Relaxed crystal structures

Nb2CS2 (P-3m1), relaxed in r2SCAN:
{"group": "P-3m1", "cell": {"a": 3.289, "c": 8.884}, "sites": [["C", "1a", 0, 0, 0], ["Nb", "2d", "1/3", "2/3", 0.1341], ["S", "2d", "2/3", "1/3", 0.3161]]}

Nb3C2S (R3m), relaxed in r2SCAN:
{"group": "R3m", "cell": {"a": 3.195, "c": 25.857}, "sites": [["Nb", "3a", 0, 0, 0], ["Nb", "3a", 0, 0, 0.5649], ["Nb", "3a", 0, 0, 0.4273], ["C", "3a", 0, 0, 0.2812], ["C", "3a", 0, 0, 0.7149], ["S", "3a", 0, 0, 0.1653]]}

Nb3CS2 (R-3m), relaxed in r2SCAN:
{"group": "R-3m", "cell": {"a": 3.308, "c": 27.332}, "sites": [["C", "3a", 0, 0, 0], ["Nb", "3b", 0, 0, 0.5], ["Nb", "6c", 0, 0, 0.3737], ["S", "6c", 0, 0, 0.2272]]}

Nb4C3S (P3m1), relaxed in r2SCAN:
{"group": "P3m1", "cell": {"a": 3.195, "c": 11.209}, "sites": [["Nb", "1a", 0, 0, 0], ["C", "1c", "2/3", "1/3", 0.1095], ["Nb", "1b", "1/3", "2/3", 0.2244], ["C", "1a", 0, 0, 0.3399], ["Nb", "1c", "2/3", "1/3", 0.4593], ["C", "1b", "1/3", "2/3", 0.5722], ["Nb", "1a", 0, 0, 0.6742], ["S", "1c", "2/3", "1/3", 0.8417]]}

Nb4C3S (P-6m2), relaxed in r2SCAN:
{"group": "P-6m2", "cell": {"a": 3.208, "c": 11.269}, "sites": [["C", "1a", 0, 0, 0], ["Nb", "2h", "1/3", "2/3", 0.1265], ["C", "2i", "2/3", "1/3", 0.235], ["Nb", "2g", 0, 0, 0.3381], ["S", "1d", "1/3", "2/3", 0.5]]}

Nb4C3S (R-3m), relaxed in r2SCAN:
{"group": "R-3m", "cell": {"a": 3.198, "c": 33.905}, "sites": [["C", "3a", 0, 0, 0], ["Nb", "6c", 0, 0, 0.3727], ["C", "6c", 0, 0, 0.2568], ["Nb", "6c", 0, 0, 0.1102], ["S", "3b", 0, 0, 0.5]]}

Nb3C2S2 (P-3m1), relaxed in r2SCAN:
{"group": "P-3m1", "cell": {"a": 3.206, "c": 11.626}, "sites": [["Nb", "1a", 0, 0, 0], ["C", "2d", "1/3", "2/3", 0.1098], ["Nb", "2d", "2/3", "1/3", 0.2196], ["S", "2d", "1/3", "2/3", 0.3611]]}

Nb2CS (R3m), relaxed in r2SCAN:
{"group": "R3m", "cell": {"a": 3.239, "c": 17.995}, "sites": [["Nb", "3a", 0, 0, 0], ["C", "3a", 0, 0, 0.4002], ["Nb", "3a", 0, 0, 0.798], ["S", "3a", 0, 0, 0.5683]]}

Nb2CS2 (R-3m), relaxed in r2SCAN:
{"group": "R-3m", "cell": {"a": 3.238, "c": 27.214}, "sites": [["C", "3a", 0, 0, 0], ["Nb", "6c", 0, 0, 0.3789], ["S", "6c", 0, 0, 0.106]]}

Nb3C2S2 (R-3m), relaxed in r2SCAN:
{"group": "R-3m", "cell": {"a": 3.271, "c": 34.247}, "sites": [["Nb", "3a", 0, 0, 0], ["C", "6c", 0, 0, 0.2956], ["Nb", "6c", 0, 0, 0.4044], ["S", "6c", 0, 0, 0.1186]]}

Y2C2S (C2/m), relaxed in r2SCAN:
{"group": "C2/m", "cell": {"a": 6.871, "b": 3.746, "c": 7.259, "beta": 114.97}, "sites": [["Y", "4i", 0.7251, 0, 0.2277], ["C", "4i", 0.9492, 0, 0.0598], ["S", "2d", 0, 0.5, 0.5]]}

Y2C2S (C2/m), relaxed in PBEsol:
{"group": "C2/m", "cell": {"a": 6.786, "b": 3.698, "c": 7.182, "beta": 115.01}, "sites": [["Y", "4i", 0.7226, 0, 0.2297], ["C", "4i", 0.9477, 0, 0.0599], ["S", "2d", 0, 0.5, 0.5]]}

La2C2S (C2/m), relaxed in PBEsol:
{"group": "C2/m", "cell": {"a": 7.27, "b": 3.981, "c": 7.492, "beta": 114.58}, "sites": [["La", "4i", 0.7248, 0, 0.233], ["C", "4i", 0.9468, 0, 0.0528], ["S", "2d", 0, 0.5, 0.5]]}

La2C2S (C2/m), relaxed in r2SCAN:
{"group": "C2/m", "cell": {"a": 7.332, "b": 4.039, "c": 7.612, "beta": 114.34}, "sites": [["La", "4i", 0.7266, 0, 0.2314], ["C", "4i", 0.9482, 0, 0.0527], ["S", "2d", 0, 0.5, 0.5]]}
